Relaxed structures from a DFT study of Mg on Al's site next to a vacancy of N in AlN (P63mc)

They can include metastable forms, forms that only their symmetry keeps from distorting, and reference structures, such as a clean host or a free molecule. Many lattices were held, and may come from another functional. Learned potentials proposed many of the starting structures, and made any amorphous part.

A supercell with the defect (79 Al, 1 Mg and 79 N atoms), relaxed in r2SCAN:
159
Lattice="-12.4285 0 0 6.2142 -5.3817 9.9579 -1.5536 13.4542 0" pbc="T T T"
Al -12.423 1.803 0.002
Al -9.324 1.789 0.002
Al -6.218 1.8 0.003
Al -10.87 4.485 0.001
Al -7.776 4.476 0.005
Al -4.661 4.488 0.002
Al -1.55 4.478 0.002
Al -12.419 7.171 0.003
Al -9.32 7.176 0
Al -6.239 7.174 0.001
Al -10.875 9.87 0.004
Al -12.431 12.556 0.001
Al -9.318 12.556 0.001
Al -3.119 12.581 0
N -10.879 -0.901 1.899
N -7.769 -0.898 1.902
N -4.66 -0.895 1.904
N -1.552 -0.891 1.903
N -9.323 1.792 1.905
N -6.215 1.797 1.904
N -3.107 1.798 1.899
N 0.002 1.798 1.904
N -10.873 4.485 1.903
N -7.772 4.48 1.908
N -4.659 4.49 1.9
N -1.552 4.488 1.899
N -9.323 7.175 1.902
N -6.218 7.171 1.903
N -3.103 7.186 1.884
N 0.002 7.175 1.899
N -10.88 9.866 1.9
N -7.77 9.865 1.903
N -1.562 9.858 1.886
N -4.65 9.859 2.014
Al -10.877 0.894 2.489
Al -7.766 0.895 2.489
Al -4.659 0.895 2.489
Al -1.555 0.899 2.489
Al -9.324 3.586 2.495
Al -6.213 3.589 2.489
Al -3.107 3.589 2.488
Al 0.002 3.59 2.493
Al -10.872 6.277 2.493
Al -7.768 6.279 2.49
Al -4.665 6.286 2.488
Al -1.55 6.28 2.489
Al -9.32 8.972 2.489
Al -6.208 8.972 2.498
Al -3.115 8.974 2.518
Al 0.001 8.967 2.491
Al -10.876 11.66 2.49
Al -7.763 11.658 2.487
Al -4.659 11.654 2.498
Al -1.562 11.662 2.488
N -9.322 -1.793 4.391
N -6.214 -1.793 4.391
N -3.107 -1.781 4.406
N -0.001 -1.797 4.388
N -7.767 0.897 4.393
N -4.66 0.901 4.391
N -1.553 0.899 4.388
N 1.554 0.894 4.389
N -9.324 3.587 4.405
N -6.213 3.59 4.392
N -3.107 3.589 4.386
N 0.003 3.591 4.395
N -7.768 6.276 4.391
N -4.657 6.282 4.388
N -1.556 6.28 4.382
N 1.552 6.277 4.395
N -9.325 8.972 4.388
N -6.226 8.962 4.406
N -3.092 8.961 4.414
N -0.001 8.973 4.386
Al -7.766 -0.901 4.977
Al -4.66 -0.895 4.981
Al -1.554 -0.895 4.982
Al 1.552 -0.901 4.979
Al -9.322 1.787 4.97
Al -6.211 1.794 4.976
Al -3.106 1.795 4.979
Al -0.002 1.792 4.975
Al -7.764 4.487 4.97
Al -4.657 4.488 4.977
Al -1.556 4.487 4.977
Al 1.549 4.488 4.991
Al -9.32 7.18 4.976
Al -6.215 7.176 4.983
Al -3.104 7.173 4.992
Al -0.004 7.178 4.978
Al -7.77 9.867 4.981
Al -4.661 9.867 4.962
Al -1.55 9.866 4.992
Al 1.553 9.866 4.98
N -6.214 -3.585 6.881
N -3.107 -3.59 6.874
N 0.001 -3.584 6.887
N 3.106 -3.588 6.881
N -7.767 -0.898 6.879
N -4.661 -0.895 6.882
N -1.552 -0.898 6.881
N 1.554 -0.897 6.881
N -6.212 1.793 6.877
N -3.105 1.795 6.879
N 0 1.784 6.866
N 3.111 1.787 6.885
N -7.763 4.484 6.885
N -4.661 4.485 6.877
N -1.559 4.489 6.867
N 1.558 4.483 6.915
N -9.313 7.183 6.866
N -6.215 7.17 6.884
N -3.108 7.172 6.888
N -0.008 7.18 6.868
Al 3.12 3.579 7.41
Al -6.211 -1.794 7.469
Al -3.107 -1.798 7.464
Al -0.001 -1.792 7.474
Al 3.107 -1.795 7.469
Al -7.757 0.89 7.463
Al -4.655 0.896 7.469
Al -1.554 0.894 7.472
Al 1.544 0.896 7.465
Al -6.204 3.583 7.463
Al -3.105 3.59 7.471
Al -0.023 3.573 7.48
Al -7.773 6.287 7.466
Al -4.66 6.278 7.473
Al -1.55 6.277 7.474
Al 1.554 6.308 7.481
Al -6.213 8.97 7.463
Al -3.109 8.97 7.468
Al -0.002 8.97 7.476
Al 3.109 8.973 7.472
N -0.098 3.52 9.331
N 1.562 6.399 9.331
N -4.663 -4.489 9.368
N -1.556 -4.484 9.371
N 1.543 -4.464 9.372
N 4.674 -4.459 9.37
N -6.21 -1.786 9.37
N -3.111 -1.803 9.369
N -0.001 -1.785 9.374
N 3.107 -1.785 9.369
N -4.66 0.896 9.369
N -1.567 0.874 9.371
N 1.557 0.913 9.366
N 4.67 0.898 9.363
N -6.216 3.581 9.363
N -3.129 3.588 9.369
N -7.781 6.268 9.367
N -4.665 6.278 9.372
N -1.553 6.278 9.372
Mg 1.549 4.488 9.94
Al 3.106 -3.585 9.956
Al 3.123 1.77 9.954
Al -1.557 4.473 9.955
Al 4.686 4.483 9.956
Al 0.008 7.187 9.956
